Relaxed structures from a DFT study of Al at the Σ11 (113)[1-10] symmetric tilt grain boundary in bcc Mo

They can include metastable forms and reference structures, such as a clean host or a free molecule. Learned potentials proposed many of the starting structures, and made any amorphous part.

A periodic cell (AlMo167), relaxed in r2SCAN with the first 24 atoms held:
168
Lattice="6.6838 7.3892 0 -6.6838 7.3892 0 0 0 27.1508" pbc="T T T"
Mo -1.114 4.393 0.204
Mo 3.342 4.393 0.204
Mo -5.57 7.175 0.159
Mo -1.114 7.175 0.159
Mo 3.342 7.175 0.159
Mo 1.114 11.782 0.204
Mo -1.114 1.754 0.411
Mo -3.342 9.143 0.411
Mo 1.114 9.143 0.411
Mo -3.342 6.43 1.465
Mo 1.114 6.43 1.465
Mo 5.57 6.43 1.465
Mo -3.342 3.718 1.669
Mo 1.114 3.717 1.669
Mo -1.114 11.107 1.669
Mo -5.57 8.432 25.178
Mo -1.114 8.432 25.178
Mo 3.342 8.432 25.178
Mo 1.114 3.627 25.896
Mo -1.114 11.016 25.896
Mo 3.342 11.016 25.896
Mo -3.342 6.364 26.037
Mo 1.114 6.364 26.037
Mo 5.57 6.364 26.037
Mo -5.57 8.522 2.289
Mo -1.114 8.522 2.289
Mo 3.342 8.524 2.286
Mo -1.115 5.724 2.755
Mo 3.341 5.724 2.757
Mo 1.113 13.114 2.755
Mo -1.114 3.084 3.091
Mo -3.342 10.473 3.091
Mo 1.112 10.473 3.091
Mo -3.342 7.801 3.664
Mo 1.114 7.803 3.659
Mo 5.57 7.803 3.659
Mo -3.343 5.059 4.148
Mo 1.114 5.058 4.152
Mo -1.115 12.448 4.152
Mo 1.115 2.42 4.578
Mo -1.115 9.809 4.578
Mo 3.343 9.809 4.579
Mo -5.57 7.104 5.081
Mo -1.113 7.103 5.081
Mo 3.342 7.105 5.078
Mo -1.113 4.42 5.556
Mo 3.341 4.419 5.558
Mo 1.113 11.809 5.556
Mo -1.113 1.753 6.003
Mo -3.342 9.144 6.002
Mo 1.114 9.142 6.003
Mo -3.341 6.448 6.497
Mo 1.116 6.449 6.49
Mo 5.57 6.449 6.489
Mo -3.341 3.759 6.972
Mo 1.116 3.758 6.978
Mo -1.115 11.146 6.978
Mo -5.568 8.464 7.455
Mo -1.114 8.465 7.455
Mo 3.342 8.461 7.453
Mo -1.115 5.766 7.945
Mo 3.343 5.765 7.939
Mo 1.117 13.155 7.945
Mo -1.113 3.097 8.396
Mo -3.34 10.482 8.411
Mo 1.117 10.487 8.397
Mo -3.34 7.815 8.852
Mo 1.111 7.813 8.855
Mo 5.575 7.813 8.854
Mo -3.341 5.096 9.367
Mo 1.115 5.094 9.366
Mo -1.114 12.482 9.365
Mo 1.119 2.468 9.817
Mo -1.114 9.857 9.817
Mo 3.343 9.866 9.805
Mo -5.564 7.098 10.263
Mo -1.117 7.098 10.262
Mo 3.343 7.104 10.258
Mo -1.106 4.439 10.9
Mo 3.344 4.43 10.896
Mo 1.11 11.828 10.898
Mo -1.11 1.796 11.188
Mo -3.34 9.157 11.231
Mo 1.115 9.185 11.188
Mo -3.341 6.369 11.608
Mo 1.129 6.374 11.604
Mo 5.559 6.373 11.602
Mo -3.34 3.798 12.314
Mo 1.112 3.8 12.329
Mo -1.108 11.189 12.328
Mo -5.579 8.44 12.466
Mo -1.102 8.437 12.466
Mo 3.343 8.45 12.459
Mo 1.125 7.645 13.729
Mo 5.563 7.643 13.728
Al -3.34 7.747 13.74
Mo -1.12 3.037 13.78
Mo -3.339 10.442 13.779
Mo 1.123 10.426 13.78
Mo 3.342 5.654 13.982
Mo -1.218 5.726 14.056
Mo 1.221 13.115 14.05
Mo -5.576 8.36 15.035
Mo -1.103 8.361 15.035
Mo 3.345 8.376 15.041
Mo 1.11 3.7 15.238
Mo -1.105 11.09 15.238
Mo 3.343 11.06 15.253
Mo -3.34 6.268 15.826
Mo 1.116 6.271 15.85
Mo 5.571 6.272 15.851
Mo -1.109 1.68 16.334
Mo -3.34 9.046 16.29
Mo 1.114 9.068 16.334
Mo -1.11 4.32 16.664
Mo 3.344 4.323 16.669
Mo 1.113 11.709 16.665
Mo -5.567 6.992 17.232
Mo -1.114 6.991 17.232
Mo 3.343 6.992 17.227
Mo 1.117 2.348 17.719
Mo -1.112 9.738 17.718
Mo 3.344 9.74 17.733
Mo 1.115 4.986 18.147
Mo -1.114 12.375 18.148
Mo -3.342 4.983 18.153
Mo -3.34 7.695 18.648
Mo 1.11 7.69 18.647
Mo 5.576 7.691 18.647
Mo -1.115 2.988 19.126
Mo -3.34 10.373 19.11
Mo 1.117 10.377 19.125
Mo -1.115 5.656 19.57
Mo 3.343 5.657 19.573
Mo 1.117 13.046 19.57
Mo 3.342 8.347 20.061
Mo -5.568 8.351 20.06
Mo -1.115 8.35 20.06
Mo 1.117 3.651 20.544
Mo -1.115 11.04 20.544
Mo 3.343 11.042 20.554
Mo -3.342 6.333 21.016
Mo 1.113 6.334 21.022
Mo 5.571 6.335 21.021
Mo -1.112 1.645 21.51
Mo -3.341 9.036 21.511
Mo 1.114 9.034 21.509
Mo -1.114 4.312 21.966
Mo 3.342 4.311 21.964
Mo 1.113 11.701 21.965
Mo -5.57 6.987 22.423
Mo -1.113 6.987 22.423
Mo 3.343 6.988 22.425
Mo 1.116 2.317 22.937
Mo -1.115 9.706 22.936
Mo 3.342 9.706 22.937
Mo -3.343 4.944 23.386
Mo 1.114 4.942 23.382
Mo -1.116 12.332 23.382
Mo -3.342 7.697 23.826
Mo 1.114 7.698 23.83
Mo 5.57 7.698 23.83
Mo -1.114 2.978 24.468
Mo -3.342 10.367 24.47
Mo 1.112 10.367 24.468
Mo -1.113 5.624 24.765
Mo 3.343 5.623 24.764
Mo 1.114 13.013 24.765

A periodic cell (AlMo167), relaxed in r2SCAN with the first 24 atoms held:
168
Lattice="6.6838 7.3892 0 -6.6838 7.3892 0 0 0 27.1508" pbc="T T T"
Mo -1.114 4.393 0.204
Mo 3.342 4.393 0.204
Mo -5.57 7.175 0.159
Mo -1.114 7.175 0.159
Mo 3.342 7.175 0.159
Mo 1.114 11.782 0.204
Mo -1.114 1.754 0.411
Mo -3.342 9.143 0.411
Mo 1.114 9.143 0.411
Mo -3.342 6.43 1.465
Mo 1.114 6.43 1.465
Mo 5.57 6.43 1.465
Mo -3.342 3.718 1.669
Mo 1.114 3.717 1.669
Mo -1.114 11.107 1.669
Mo -5.57 8.432 25.178
Mo -1.114 8.432 25.178
Mo 3.342 8.432 25.178
Mo 1.114 3.627 25.896
Mo -1.114 11.016 25.896
Mo 3.342 11.016 25.896
Mo -3.342 6.364 26.037
Mo 1.114 6.364 26.037
Mo 5.57 6.364 26.037
Mo -5.57 8.522 2.288
Mo -1.114 8.522 2.287
Mo 3.342 8.523 2.287
Mo -1.115 5.725 2.754
Mo 3.342 5.725 2.755
Mo 1.113 13.114 2.756
Mo -1.115 3.083 3.091
Mo -3.343 10.473 3.09
Mo 1.113 10.473 3.091
Mo -3.341 7.802 3.661
Mo 1.115 7.803 3.66
Mo 5.57 7.803 3.661
Mo -3.342 5.059 4.153
Mo 1.114 5.058 4.152
Mo -1.115 12.448 4.153
Mo 1.115 2.419 4.578
Mo -1.112 9.81 4.577
Mo 3.343 9.81 4.577
Mo -5.569 7.106 5.08
Mo -1.113 7.105 5.08
Mo 3.343 7.105 5.08
Mo -1.113 4.42 5.555
Mo 3.342 4.42 5.556
Mo 1.114 11.812 5.557
Mo -1.112 1.754 6.004
Mo -3.342 9.143 6.004
Mo 1.116 9.145 6.002
Mo -3.34 6.448 6.492
Mo 1.116 6.45 6.489
Mo 5.572 6.449 6.492
Mo -3.34 3.758 6.978
Mo 1.116 3.758 6.976
Mo -1.112 11.147 6.978
Mo -5.568 8.463 7.458
Mo -1.113 8.465 7.452
Mo 3.345 8.465 7.452
Mo -1.111 5.765 7.94
Mo 3.344 5.765 7.94
Mo 1.117 13.154 7.939
Mo -1.11 3.1 8.396
Mo -3.339 10.489 8.397
Mo 1.117 10.49 8.395
Mo 1.117 7.818 8.85
Mo -3.342 7.811 8.858
Mo 5.575 7.811 8.858
Mo -3.342 5.097 9.371
Mo 1.117 5.098 9.365
Mo -1.11 12.486 9.371
Mo 1.117 2.466 9.816
Mo -1.114 9.858 9.814
Mo 3.35 9.858 9.814
Mo -5.567 7.103 10.28
Mo -1.112 7.106 10.259
Mo 3.347 7.106 10.259
Mo -1.107 4.435 10.895
Mo 3.342 4.435 10.895
Mo 1.118 11.827 10.892
Mo -1.1 1.791 11.196
Mo -3.347 9.181 11.196
Mo 1.118 9.178 11.192
Mo -3.332 6.373 11.622
Mo 1.118 6.376 11.601
Mo 5.567 6.373 11.623
Mo -3.337 3.792 12.321
Mo 1.117 3.806 12.315
Mo -1.112 11.181 12.32
Mo -5.567 8.449 12.499
Mo -1.121 8.441 12.463
Mo 3.357 8.443 12.464
Mo -3.352 7.645 13.739
Mo 1.119 7.633 13.732
Mo 5.589 7.646 13.74
Mo -1.108 3.029 13.788
Mo -3.343 10.415 13.789
Mo 1.117 10.426 13.772
Mo -1.133 5.667 13.94
Mo 3.366 5.665 13.936
Mo 1.115 13.071 13.98
Mo -1.094 8.38 15.039
Mo 3.331 8.38 15.04
Al -5.566 8.368 15.1
Mo -3.345 3.702 15.243
Mo 1.119 3.731 15.241
Mo -1.105 11.092 15.242
Mo 1.117 6.269 15.846
Mo -3.366 6.299 15.863
Mo 5.599 6.3 15.863
Mo -1.144 1.686 16.331
Mo -3.305 9.075 16.331
Mo 1.117 9.083 16.337
Mo -1.121 4.339 16.657
Mo 3.356 4.339 16.658
Mo 1.117 11.703 16.669
Mo -1.105 6.991 17.227
Mo 3.339 6.992 17.227
Mo -5.567 6.971 17.297
Mo 1.118 2.32 17.645
Mo -1.113 9.741 17.727
Mo 3.347 9.741 17.726
Mo -3.328 4.988 18.15
Mo 1.116 4.993 18.15
Mo -1.124 12.377 18.149
Mo 1.116 7.687 18.644
Mo -3.338 7.696 18.659
Mo 5.57 7.697 18.659
Mo -1.107 2.991 19.127
Mo -3.344 10.381 19.126
Mo 1.117 10.385 19.137
Mo -1.111 5.653 19.57
Mo 3.343 5.654 19.571
Mo 1.115 13.044 19.574
Mo -1.115 8.35 20.058
Mo -5.568 8.36 20.076
Mo 3.346 8.35 20.059
Mo 1.116 3.642 20.523
Mo -1.112 11.043 20.544
Mo 3.343 11.043 20.544
Mo -3.342 6.335 21.023
Mo 1.116 6.337 21.026
Mo 5.573 6.335 21.022
Mo -1.112 1.649 21.509
Mo -3.34 9.039 21.51
Mo 1.116 9.033 21.509
Mo -1.112 4.313 21.967
Mo 3.342 4.312 21.966
Mo 1.115 11.703 21.981
Mo -5.569 6.989 22.419
Mo -1.112 6.987 22.424
Mo 3.342 6.987 22.424
Mo 1.115 2.32 22.941
Mo -1.115 9.704 22.938
Mo 3.345 9.704 22.939
Mo -3.341 4.942 23.383
Mo 1.114 4.94 23.377
Mo -1.115 12.331 23.383
Mo -3.342 7.697 23.829
Mo 1.114 7.7 23.832
Mo 5.57 7.697 23.83
Mo -1.115 2.978 24.471
Mo -3.342 10.367 24.471
Mo 1.114 10.367 24.465
Mo -1.111 5.624 24.766
Mo 3.341 5.624 24.766
Mo 1.115 13.014 24.775

A periodic cell (AlMo167), relaxed in r2SCAN with the first 24 atoms held:
168
Lattice="6.6838 7.3892 0 -6.6838 7.3892 0 0 0 27.1508" pbc="T T T"
Mo -1.114 4.393 0.204
Mo 3.342 4.393 0.204
Mo -5.57 7.175 0.159
Mo -1.114 7.175 0.159
Mo 3.342 7.175 0.159
Mo 1.114 11.782 0.204
Mo -1.114 1.754 0.411
Mo -3.342 9.143 0.411
Mo 1.114 9.143 0.411
Mo -3.342 6.43 1.465
Mo 1.114 6.43 1.465
Mo 5.57 6.43 1.465
Mo -3.342 3.718 1.669
Mo 1.114 3.717 1.669
Mo -1.114 11.107 1.669
Mo -5.57 8.432 25.178
Mo -1.114 8.432 25.178
Mo 3.342 8.432 25.178
Mo 1.114 3.627 25.896
Mo -1.114 11.016 25.896
Mo 3.342 11.016 25.896
Mo -3.342 6.364 26.037
Mo 1.114 6.364 26.037
Mo 5.57 6.364 26.037
Mo -5.57 8.517 2.293
Mo -1.114 8.518 2.291
Mo 3.342 8.518 2.29
Mo 1.114 13.11 2.746
Mo -1.113 5.719 2.754
Mo 3.34 5.719 2.755
Mo -1.114 3.076 3.09
Mo -3.343 10.465 3.09
Mo 1.113 10.466 3.094
Mo -3.341 7.791 3.663
Mo 1.114 7.794 3.659
Mo 5.57 7.792 3.663
Mo -3.342 5.048 4.152
Mo 1.113 5.046 4.156
Mo -1.115 12.437 4.151
Mo 1.115 2.41 4.574
Mo -1.115 9.796 4.575
Mo 3.345 9.796 4.575
Mo -5.57 7.092 5.087
Mo -1.113 7.091 5.08
Mo 3.342 7.091 5.079
Mo 1.114 11.797 5.541
Mo -1.112 4.406 5.556
Mo 3.341 4.406 5.556
Mo -1.113 1.74 6.007
Mo -3.341 9.129 6.007
Mo 1.115 9.125 6.006
Mo -3.342 6.432 6.492
Mo 1.117 6.436 6.487
Mo 5.574 6.432 6.493
Mo -3.341 3.743 6.978
Mo 1.116 3.731 6.997
Mo -1.112 11.133 6.978
Mo -5.568 8.452 7.441
Mo -1.116 8.445 7.453
Mo 3.347 8.445 7.453
Mo -1.11 5.743 7.941
Mo 3.343 5.743 7.94
Mo 1.116 13.136 7.944
Mo -1.106 3.078 8.395
Mo -3.344 10.468 8.396
Mo 1.117 10.474 8.385
Mo -3.339 7.788 8.853
Mo 1.116 7.782 8.86
Mo 5.573 7.788 8.853
Mo -3.327 5.07 9.367
Mo 1.117 5.077 9.361
Mo -1.125 12.46 9.367
Mo -1.114 9.83 9.8
Mo 3.348 9.829 9.8
Mo 1.118 2.409 9.883
Mo -5.567 7.053 10.218
Mo -1.106 7.075 10.265
Mo 3.339 7.076 10.264
Mo -1.121 4.423 10.882
Mo 3.355 4.425 10.882
Mo 1.118 11.787 10.873
Mo -1.142 1.761 11.189
Mo -3.308 9.15 11.187
Mo 1.117 9.163 11.184
Mo 1.117 6.343 11.628
Mo -3.358 6.364 11.622
Mo 5.593 6.365 11.621
Mo -3.337 3.77 12.298
Mo 1.118 3.821 12.3
Mo -1.114 11.159 12.298
Al -5.566 8.448 12.429
Mo -1.096 8.43 12.464
Mo 3.331 8.429 12.463
Mo 1.119 7.641 13.748
Mo -3.349 10.412 13.75
Mo 1.115 13.072 13.691
Mo -1.101 3.026 13.752
Mo -3.347 7.637 13.752
Mo 5.586 7.64 13.753
Mo 1.116 10.429 13.76
Mo -1.112 5.668 13.911
Mo 3.343 5.668 13.915
Mo -5.564 8.404 15.022
Mo -1.12 8.401 15.04
Mo 3.359 8.401 15.039
Mo -3.342 3.731 15.218
Mo 1.117 3.732 15.234
Mo -1.107 11.12 15.218
Mo -3.337 6.307 15.865
Mo 1.117 6.313 15.872
Mo 5.571 6.308 15.865
Mo -1.104 1.72 16.324
Mo -3.344 9.109 16.323
Mo 1.118 9.106 16.328
Mo -1.108 4.358 16.647
Mo 3.343 4.358 16.647
Mo 1.117 11.755 16.641
Mo -5.566 7.028 17.222
Mo -1.113 7.025 17.232
Mo 3.348 7.026 17.232
Mo 1.118 2.382 17.715
Mo -1.111 9.773 17.712
Mo 3.347 9.774 17.712
Mo -3.343 5.017 18.143
Mo 1.116 5.02 18.145
Mo -1.109 12.407 18.143
Mo -3.339 7.724 18.652
Mo 1.117 7.729 18.656
Mo 5.572 7.724 18.652
Mo -1.11 3.017 19.125
Mo -3.34 10.406 19.124
Mo 1.117 10.406 19.127
Mo -1.111 5.679 19.57
Mo 3.344 5.679 19.569
Mo 1.116 13.068 19.573
Mo -5.568 8.373 20.056
Mo -1.112 8.374 20.058
Mo 3.344 8.373 20.058
Mo 1.116 3.673 20.544
Mo -1.113 11.062 20.543
Mo 3.344 11.062 20.543
Mo -3.34 6.355 21.022
Mo 1.115 6.356 21.023
Mo 5.571 6.355 21.022
Mo -1.112 1.665 21.511
Mo -3.341 9.055 21.512
Mo 1.116 9.057 21.513
Mo -1.113 4.329 21.965
Mo 3.342 4.329 21.965
Mo 1.115 11.72 21.963
Mo -5.569 7.003 22.422
Mo -1.112 7.003 22.422
Mo 3.343 7.003 22.422
Mo 1.115 2.329 22.937
Mo -1.112 9.719 22.936
Mo 3.342 9.719 22.936
Mo -3.342 4.954 23.38
Mo 1.114 4.953 23.381
Mo -1.115 12.342 23.38
Mo -3.342 7.708 23.831
Mo 1.115 7.707 23.832
Mo 5.57 7.708 23.831
Mo -1.114 2.986 24.469
Mo -3.342 10.375 24.471
Mo 1.114 10.375 24.471
Mo -1.114 5.629 24.764
Mo 3.344 5.63 24.765
Mo 1.115 13.019 24.762

A periodic cell (AlMo167), relaxed in r2SCAN with the first 24 atoms held:
168
Lattice="6.6838 7.3892 0 -6.6838 7.3892 0 0 0 27.1508" pbc="T T T"
Mo -1.114 4.393 0.204
Mo 3.342 4.393 0.204
Mo -5.57 7.175 0.159
Mo -1.114 7.175 0.159
Mo 3.342 7.175 0.159
Mo 1.114 11.782 0.204
Mo -1.114 1.754 0.411
Mo -3.342 9.143 0.411
Mo 1.114 9.143 0.411
Mo -3.342 6.43 1.465
Mo 1.114 6.43 1.465
Mo 5.57 6.43 1.465
Mo -3.342 3.718 1.669
Mo 1.114 3.717 1.669
Mo -1.114 11.107 1.669
Mo -5.57 8.432 25.178
Mo -1.114 8.432 25.178
Mo 3.342 8.432 25.178
Mo 1.114 3.627 25.896
Mo -1.114 11.016 25.896
Mo 3.342 11.016 25.896
Mo -3.342 6.364 26.037
Mo 1.114 6.364 26.037
Mo 5.57 6.364 26.037
Mo -5.568 8.523 2.289
Mo -1.114 8.522 2.289
Mo 3.341 8.523 2.288
Mo -1.114 5.727 2.75
Mo 3.341 5.725 2.754
Mo 1.113 13.114 2.754
Mo -1.115 3.083 3.098
Mo -3.342 10.473 3.09
Mo 1.112 10.474 3.09
Mo -3.342 7.804 3.659
Mo 1.114 7.804 3.659
Mo 5.57 7.805 3.65
Mo -3.343 5.061 4.149
Mo 1.114 5.061 4.15
Mo -1.114 12.448 4.153
Mo 1.113 2.42 4.578
Mo -1.114 9.813 4.574
Mo 3.344 9.809 4.579
Mo -5.573 7.107 5.083
Mo -1.114 7.101 5.082
Mo 3.346 7.107 5.083
Mo -1.114 4.422 5.547
Mo 3.339 4.421 5.556
Mo 1.116 11.81 5.556
Mo -1.114 1.754 6.011
Mo -3.342 9.144 6
Mo 1.114 9.144 6.001
Mo -3.341 6.451 6.484
Mo 1.115 6.451 6.484
Mo 5.571 6.456 6.482
Mo -3.344 3.758 6.965
Mo 1.118 3.758 6.965
Mo -1.113 11.149 6.981
Mo -1.113 8.473 7.438
Mo -5.567 8.465 7.455
Mo 3.34 8.464 7.455
Mo -1.113 5.749 7.94
Mo 3.339 5.763 7.941
Mo 1.119 13.152 7.941
Mo -1.112 3.098 8.389
Mo -3.342 10.487 8.399
Mo 1.117 10.488 8.398
Mo -3.347 7.82 8.846
Mo 1.121 7.819 8.847
Mo 5.571 7.804 8.857
Mo -3.343 5.095 9.344
Mo 1.116 5.095 9.344
Mo -1.114 12.49 9.362
Mo 1.093 2.483 9.816
Mo -1.112 9.857 9.81
Mo 3.366 9.872 9.815
Mo -1.113 7.131 10.224
Mo -5.56 7.096 10.255
Mo 3.334 7.096 10.255
Mo 3.348 4.425 10.901
Mo 1.112 11.814 10.902
Al -1.113 4.486 11
Mo -1.114 1.761 11.2
Mo -3.338 9.171 11.189
Mo 1.112 9.171 11.189
Mo -3.303 6.331 11.594
Mo 1.079 6.331 11.593
Mo 5.572 6.36 11.607
Mo -1.112 11.169 12.33
Mo -3.396 3.763 12.354
Mo 1.171 3.764 12.353
Mo 3.329 8.409 12.45
Mo -5.556 8.409 12.45
Mo -1.112 8.432 12.456
Mo -3.341 7.627 13.723
Mo 1.119 7.625 13.724
Mo 5.573 7.643 13.728
Mo -1.113 3.042 13.75
Mo -3.338 10.404 13.784
Mo 1.113 10.404 13.785
Mo 3.356 5.661 14.045
Mo 1.103 13.05 14.045
Mo -1.114 5.663 14.065
Mo -5.565 8.368 15.032
Mo -1.11 8.356 15.037
Mo 3.344 8.368 15.032
Mo 1.118 3.685 15.253
Mo -1.111 11.069 15.257
Mo 3.343 11.074 15.253
Mo 5.572 6.272 15.848
Mo -3.342 6.274 15.854
Mo 1.12 6.273 15.855
Mo -1.111 1.689 16.322
Mo -3.34 9.065 16.333
Mo 1.118 9.066 16.332
Mo -1.111 4.321 16.672
Mo 3.348 4.317 16.669
Mo 1.114 11.706 16.67
Mo -5.571 6.994 17.233
Mo -1.112 6.993 17.238
Mo 3.348 6.994 17.232
Mo 1.117 2.345 17.724
Mo -1.111 9.73 17.727
Mo 3.346 9.734 17.725
Mo -3.341 4.988 18.153
Mo 1.116 4.988 18.153
Mo -1.113 12.377 18.153
Mo -3.341 7.69 18.653
Mo 1.117 7.689 18.653
Mo 5.572 7.689 18.651
Mo -1.111 2.988 19.128
Mo -3.34 10.376 19.13
Mo 1.117 10.376 19.13
Mo -1.112 5.653 19.577
Mo 3.344 5.653 19.576
Mo 1.116 13.042 19.576
Mo -5.569 8.348 20.064
Mo -1.112 8.348 20.067
Mo 3.344 8.349 20.064
Mo 1.116 3.65 20.549
Mo -1.112 11.039 20.549
Mo 3.344 11.04 20.55
Mo -3.342 6.333 21.026
Mo 1.116 6.334 21.026
Mo 5.571 6.334 21.026
Mo -1.112 1.646 21.511
Mo -3.34 9.035 21.513
Mo 1.116 9.035 21.513
Mo -1.113 4.313 21.97
Mo 3.343 4.312 21.97
Mo 1.114 11.702 21.97
Mo -5.569 6.987 22.426
Mo -1.113 6.987 22.427
Mo 3.343 6.987 22.427
Mo 1.115 2.317 22.939
Mo -1.113 9.706 22.939
Mo 3.344 9.706 22.939
Mo -3.343 4.942 23.385
Mo 1.114 4.942 23.385
Mo -1.114 12.331 23.385
Mo -3.342 7.698 23.831
Mo 1.115 7.699 23.831
Mo 5.57 7.698 23.832
Mo -1.115 2.978 24.47
Mo -3.342 10.366 24.472
Mo 1.114 10.366 24.472
Mo -1.113 5.624 24.767
Mo 3.343 5.624 24.767
Mo 1.115 13.013 24.767

A periodic cell (AlMo167), relaxed in r2SCAN with the first 24 atoms held:
168
Lattice="6.6838 7.3892 0 -6.6838 7.3892 0 0 0 27.1508" pbc="T T T"
Mo -1.114 4.393 0.204
Mo 3.342 4.393 0.204
Mo -5.57 7.175 0.159
Mo -1.114 7.175 0.159
Mo 3.342 7.175 0.159
Mo 1.114 11.782 0.204
Mo -1.114 1.754 0.411
Mo -3.342 9.143 0.411
Mo 1.114 9.143 0.411
Mo -3.342 6.43 1.465
Mo 1.114 6.43 1.465
Mo 5.57 6.43 1.465
Mo -3.342 3.718 1.669
Mo 1.114 3.717 1.669
Mo -1.114 11.107 1.669
Mo -5.57 8.432 25.178
Mo -1.114 8.432 25.178
Mo 3.342 8.432 25.178
Mo 1.114 3.627 25.896
Mo -1.114 11.016 25.896
Mo 3.342 11.016 25.896
Mo -3.342 6.364 26.037
Mo 1.114 6.364 26.037
Mo 5.57 6.364 26.037
Mo -5.57 8.512 2.29
Mo -1.114 8.512 2.289
Mo 3.343 8.512 2.289
Mo -1.114 5.712 2.753
Mo 3.342 5.712 2.753
Mo 1.113 13.101 2.752
Mo -1.115 3.066 3.088
Mo -3.343 10.454 3.087
Mo 1.114 10.455 3.087
Mo -3.342 7.781 3.663
Mo 1.115 7.781 3.662
Mo 5.57 7.781 3.663
Mo -3.342 5.035 4.147
Mo 1.115 5.035 4.147
Mo -1.114 12.424 4.147
Mo 1.115 2.394 4.573
Mo -1.113 9.783 4.572
Mo 3.343 9.783 4.573
Mo -5.569 7.074 5.076
Mo -1.113 7.074 5.075
Mo 3.343 7.074 5.076
Mo -1.114 4.387 5.549
Mo 3.343 4.387 5.548
Mo 1.113 11.777 5.548
Mo -1.113 1.716 6.006
Mo -3.341 9.105 6.005
Mo 1.115 9.106 6.004
Mo -3.341 6.408 6.489
Mo 1.117 6.408 6.489
Mo 5.572 6.408 6.49
Mo -3.34 3.716 6.969
Mo 1.116 3.716 6.969
Mo -1.113 11.105 6.97
Mo -5.57 8.415 7.448
Mo -1.113 8.415 7.445
Mo 3.344 8.415 7.448
Mo -1.112 5.717 7.933
Mo 3.344 5.716 7.935
Mo 1.116 13.105 7.935
Mo -1.111 3.047 8.392
Mo -3.339 10.434 8.389
Mo 1.117 10.434 8.389
Mo -3.342 7.748 8.861
Mo 1.118 7.748 8.861
Mo 5.572 7.747 8.864
Mo -3.342 5.04 9.361
Mo 1.117 5.04 9.362
Mo -1.112 12.429 9.362
Mo 1.116 2.397 9.794
Mo -1.111 9.782 9.792
Mo 3.345 9.787 9.793
Mo -5.572 7.044 10.277
Mo -1.111 7.042 10.27
Mo 3.348 7.044 10.277
Mo -1.11 4.368 10.847
Mo 1.114 11.752 10.85
Mo 3.348 4.362 10.851
Mo -1.111 1.732 11.195
Mo -3.34 9.106 11.184
Mo 1.119 9.107 11.185
Mo -3.343 6.312 11.646
Mo 1.121 6.312 11.646
Mo 5.572 6.31 11.656
Mo -3.342 3.72 12.264
Mo 1.118 3.72 12.265
Mo -1.112 11.103 12.259
Mo -5.566 8.401 12.482
Mo -1.111 8.386 12.478
Mo 3.344 8.401 12.482
Mo -1.114 5.667 13.472
Mo 3.358 5.666 13.496
Mo 1.1 13.055 13.494
Mo -3.336 10.404 13.731
Mo 1.112 10.405 13.731
Mo -1.113 3.046 13.767
Mo -3.341 7.622 13.783
Mo 1.12 7.622 13.782
Mo 5.573 7.645 13.779
Mo -5.554 8.384 15.065
Mo -1.11 8.405 15.059
Mo 3.331 8.384 15.065
Mo 1.172 3.729 15.165
Mo -1.112 11.134 15.187
Mo 3.287 11.118 15.164
Mo -3.303 6.293 15.911
Mo 1.08 6.293 15.911
Mo 5.571 6.323 15.896
Mo -1.114 1.72 16.317
Mo -3.337 9.129 16.326
Mo 1.113 9.129 16.326
Al -1.113 4.44 16.516
Mo 3.349 4.378 16.615
Mo 1.111 11.768 16.615
Mo -5.559 7.044 17.249
Mo 3.336 7.043 17.249
Mo -1.112 7.078 17.282
Mo 1.096 2.427 17.705
Mo -1.111 9.803 17.71
Mo 3.365 9.817 17.705
Mo -1.113 12.435 18.15
Mo -3.344 5.039 18.166
Mo 1.118 5.039 18.166
Mo 5.572 7.743 18.658
Mo -3.346 7.758 18.669
Mo 1.121 7.758 18.668
Mo -1.112 3.034 19.13
Mo -3.341 10.424 19.121
Mo 1.117 10.425 19.122
Mo -1.113 5.681 19.565
Mo 3.338 5.695 19.566
Mo 1.119 13.084 19.567
Mo -5.566 8.393 20.056
Mo -1.112 8.402 20.073
Mo 3.34 8.393 20.056
Mo -1.112 11.081 20.537
Mo 1.118 3.689 20.552
Mo 3.341 11.079 20.553
Mo -3.341 6.374 21.029
Mo 1.115 6.373 21.029
Mo 5.571 6.379 21.031
Mo -1.112 1.681 21.505
Mo -3.341 9.072 21.517
Mo 1.115 9.072 21.516
Mo -1.113 4.344 21.971
Mo 3.34 4.342 21.961
Mo 1.117 11.732 21.962
Mo -5.572 7.017 22.417
Mo -1.113 7.011 22.419
Mo 3.347 7.017 22.417
Mo 1.114 2.34 22.935
Mo -1.112 9.733 22.94
Mo 3.345 9.729 22.935
Mo -3.343 4.965 23.382
Mo 1.115 4.966 23.381
Mo -1.114 12.352 23.378
Mo -3.341 7.719 23.834
Mo 1.114 7.719 23.834
Mo 5.57 7.721 23.844
Mo -1.114 2.993 24.459
Mo -3.342 10.384 24.47
Mo 1.114 10.384 24.47
Mo -1.113 5.637 24.769
Mo 3.342 5.633 24.764
Mo 1.114 13.023 24.764
